Relaxed structures from a DFT study of SiBrCl adsorbed on Si-terminated HfSi(210) (axes b < c < a)

They can include metastable forms and reference structures, such as a clean host or a free molecule. Learned potentials proposed many of the starting structures, and made any amorphous part.

A slab (BrClHf24Si25), relaxed in rev-vdW-DF2 with the first 20 atoms held:
51
Lattice="11.48 0 0 -4.7718 9.3161 0 0 0 22.5" pbc="T T F"
Si 0.788 1.233 6
Si 4.815 4.577 6
Si -1.598 5.891 6
Si 2.429 9.235 6
Hf 9.566 1.217 6.156
Hf 3.223 2.393 6.156
Hf 7.18 5.875 6.156
Hf 0.837 7.051 6.156
Hf 6.514 2.595 6.669
Hf 0.172 3.771 6.669
Hf 4.129 7.253 6.669
Hf -2.214 8.428 6.669
Si 4.923 0.411 6.825
Si 8.95 3.754 6.825
Si 2.537 5.069 6.825
Si 6.564 8.412 6.825
Si 2.329 3.303 8.543
Si 7.395 4.618 8.543
Si -0.057 7.961 8.543
Si 5.009 9.276 8.543
Hf 0.738 1.112 8.754
Hf 4.691 4.609 8.763
Hf -1.651 5.774 8.75
Hf 2.307 9.282 8.76
Hf 4.034 1.347 9.246
Hf 9.173 2.487 9.242
Hf 1.633 5.99 9.204
Hf 6.793 7.135 9.242
Si 0.067 3.762 9.339
Si -2.315 8.424 9.346
Si 6.455 2.527 9.412
Si 4.071 7.17 9.395
Hf 2.241 3.364 11.175
Hf 7.364 4.554 11.195
Hf -0.163 8.013 11.174
Si 2.52 7.966 11.223
Hf 4.987 9.199 11.199
Si -0.146 2.106 11.325
Si -2.527 6.75 11.332
Si 4.952 3.342 11.385
Hf 1.585 0.101 11.625
Hf -0.806 4.757 11.61
Hf 6.749 1.212 11.79
Hf 4.343 5.934 11.772
Si 9.046 2.592 12.021
Si 1.553 5.883 11.999
Si 6.698 7.198 12.036
Si 3.955 1.224 12.053
Si 4.151 8.67 13.575
Cl 3.946 6.538 14.332
Br 6.839 0.331 14.436

A slab (BrClHf24Si25), relaxed in rev-vdW-DF2 with the first 20 atoms held:
51
Lattice="11.48 0 0 -4.7718 9.3161 0 0 0 22.5" pbc="T T F"
Si 0.788 1.233 6
Si 4.815 4.577 6
Si -1.598 5.891 6
Si 2.429 9.235 6
Hf 9.566 1.217 6.156
Hf 3.223 2.393 6.156
Hf 7.18 5.875 6.156
Hf 0.837 7.051 6.156
Hf 6.514 2.595 6.669
Hf 0.172 3.771 6.669
Hf 4.129 7.253 6.669
Hf -2.214 8.428 6.669
Si 4.923 0.411 6.825
Si 8.95 3.754 6.825
Si 2.537 5.069 6.825
Si 6.564 8.412 6.825
Si 2.329 3.303 8.543
Si 7.395 4.618 8.543
Si -0.057 7.961 8.543
Si 5.009 9.276 8.543
Hf 2.3 9.282 8.745
Hf 0.736 1.105 8.766
Hf 4.685 4.619 8.755
Hf -1.646 5.772 8.755
Hf 4.03 1.34 9.241
Hf 1.647 5.999 9.234
Hf 6.802 7.133 9.238
Hf 9.172 2.479 9.266
Si 0.072 3.765 9.345
Si 6.449 2.527 9.392
Si 4.069 7.189 9.355
Si -2.309 8.423 9.359
Hf 2.241 3.357 11.18
Hf 7.346 4.576 11.177
Hf -0.142 8.014 11.176
Hf 5.004 9.168 11.215
Si -0.143 2.11 11.322
Si 4.947 3.329 11.349
Si -2.528 6.754 11.336
Si 2.557 7.993 11.286
Hf 1.58 0.102 11.643
Hf -0.757 4.795 11.618
Hf 4.366 5.908 11.629
Hf 6.736 1.253 11.774
Si 9.05 2.7 12.039
Si 3.969 1.206 12.051
Si 1.631 5.887 12.06
Si 6.676 7.188 12.055
Si 9.369 0.796 13.601
Br 7.058 0.871 14.47
Cl 10.363 1.563 15.28

A slab (BrClHf24Si25), relaxed in rev-vdW-DF2 with the first 20 atoms held:
51
Lattice="11.48 0 0 -4.7718 9.3161 0 0 0 22.5" pbc="T T F"
Si 0.788 1.233 6
Si 4.815 4.577 6
Si -1.598 5.891 6
Si 2.429 9.235 6
Hf 9.566 1.217 6.156
Hf 3.223 2.393 6.156
Hf 7.18 5.875 6.156
Hf 0.837 7.051 6.156
Hf 6.514 2.595 6.669
Hf 0.172 3.771 6.669
Hf 4.129 7.253 6.669
Hf -2.214 8.428 6.669
Si 4.923 0.411 6.825
Si 8.95 3.754 6.825
Si 2.537 5.069 6.825
Si 6.564 8.412 6.825
Si 2.329 3.303 8.543
Si 7.395 4.618 8.543
Si -0.057 7.961 8.543
Si 5.009 9.276 8.543
Hf 0.735 1.116 8.75
Hf 4.693 4.625 8.761
Hf -1.647 5.77 8.754
Hf 2.306 9.267 8.765
Hf 4.019 1.332 9.203
Hf 9.179 2.477 9.243
Hf 1.649 6.005 9.247
Hf 6.788 7.145 9.242
Si 0.072 3.766 9.346
Si -2.318 8.421 9.339
Si 6.458 2.511 9.395
Si 4.069 7.186 9.411
Si 4.91 3.305 11.221
Hf 2.225 3.353 11.173
Hf 7.375 4.543 11.197
Hf -0.143 8.021 11.176
Hf 4.978 9.212 11.195
Si -0.143 2.092 11.333
Si -2.529 6.764 11.325
Si 2.569 7.997 11.385
Hf 1.581 0.1 11.61
Hf -0.8 4.758 11.626
Hf 6.731 1.272 11.773
Hf 4.367 5.867 11.791
Si 3.94 1.224 11.998
Si 9.081 2.542 12.04
Si 6.662 7.255 12.018
Si 1.574 5.877 12.056
Si 6.495 4.103 13.574
Cl 4.536 5.012 14.291
Br 6.293 1.829 14.489

A slab (BrClHf24Si25), relaxed in rev-vdW-DF2 with the first 20 atoms held:
51
Lattice="11.48 0 0 -4.7718 9.3161 0 0 0 22.5" pbc="T T F"
Si 0.788 1.233 6
Si 4.815 4.577 6
Si -1.598 5.891 6
Si 2.429 9.235 6
Hf 9.566 1.217 6.156
Hf 3.223 2.393 6.156
Hf 7.18 5.875 6.156
Hf 0.837 7.051 6.156
Hf 6.514 2.595 6.669
Hf 0.172 3.771 6.669
Hf 4.129 7.253 6.669
Hf -2.214 8.428 6.669
Si 4.923 0.411 6.825
Si 8.95 3.754 6.825
Si 2.537 5.069 6.825
Si 6.564 8.412 6.825
Si 2.329 3.303 8.543
Si 7.395 4.618 8.543
Si -0.057 7.961 8.543
Si 5.009 9.276 8.543
Hf 2.304 9.269 8.749
Hf 0.747 1.102 8.753
Hf 4.683 4.612 8.759
Hf -1.645 5.761 8.765
Hf 9.184 2.488 9.242
Hf 1.64 6.01 9.231
Hf 6.796 7.144 9.248
Hf 4.021 1.338 9.256
Si 6.452 2.52 9.35
Si 0.085 3.759 9.353
Si 4.071 7.18 9.362
Si -2.308 8.414 9.384
Hf 2.237 3.361 11.211
Hf 7.388 4.517 11.187
Hf -0.126 7.947 11.172
Hf 5.004 9.179 11.183
Si -0.141 2.063 11.285
Si 4.98 3.308 11.323
Si 2.582 7.974 11.336
Si -2.531 6.727 11.356
Hf 6.807 1.246 11.613
Hf -0.783 4.75 11.636
Hf 4.36 5.885 11.638
Hf 1.6 0.075 11.774
Si 4.126 1.112 12.032
Si 9.086 2.541 12.066
Si 1.608 5.876 12.055
Si 6.652 7.175 12.055
Si 2.706 2.422 13.595
Cl 1.494 0.611 14.312
Br 3.994 2.731 15.438

A slab (BrClHf24Si25), relaxed in rev-vdW-DF2 with the first 20 atoms held:
51
Lattice="11.48 0 0 -4.7718 9.3161 0 0 0 22.5" pbc="T T F"
Si 0.788 1.233 6
Si 4.815 4.577 6
Si -1.598 5.891 6
Si 2.429 9.235 6
Hf 9.566 1.217 6.156
Hf 3.223 2.393 6.156
Hf 7.18 5.875 6.156
Hf 0.837 7.051 6.156
Hf 6.514 2.595 6.669
Hf 0.172 3.771 6.669
Hf 4.129 7.253 6.669
Hf -2.214 8.428 6.669
Si 4.923 0.411 6.825
Si 8.95 3.754 6.825
Si 2.537 5.069 6.825
Si 6.564 8.412 6.825
Si 2.329 3.303 8.543
Si 7.395 4.618 8.543
Si -0.057 7.961 8.543
Si 5.009 9.276 8.543
Hf 0.737 1.109 8.756
Hf 4.686 4.603 8.758
Hf -1.646 5.763 8.752
Hf 2.3 9.277 8.756
Hf 4.033 1.347 9.239
Hf 9.176 2.481 9.241
Hf 1.648 6.004 9.217
Hf 6.798 7.141 9.248
Si 0.077 3.757 9.338
Si -2.31 8.425 9.349
Si 6.456 2.53 9.394
Si 4.09 7.167 9.365
Hf 2.237 3.327 11.169
Hf 7.374 4.546 11.197
Hf -0.128 8.002 11.243
Si 2.589 7.983 11.188
Hf 4.998 9.195 11.179
Si -0.145 2.079 11.342
Si -2.527 6.744 11.335
Si 4.952 3.348 11.376
Hf 1.595 0.092 11.628
Hf -0.816 4.733 11.605
Hf 6.756 1.225 11.757
Hf 4.315 5.954 11.777
Si 1.573 5.799 11.948
Si 3.949 1.238 12.03
Si 9.066 2.561 12.043
Si 6.681 7.205 12.057
Si 1.305 8.153 13.585
Cl 6.839 0.894 14.309
Br 3.526 7.069 14.329
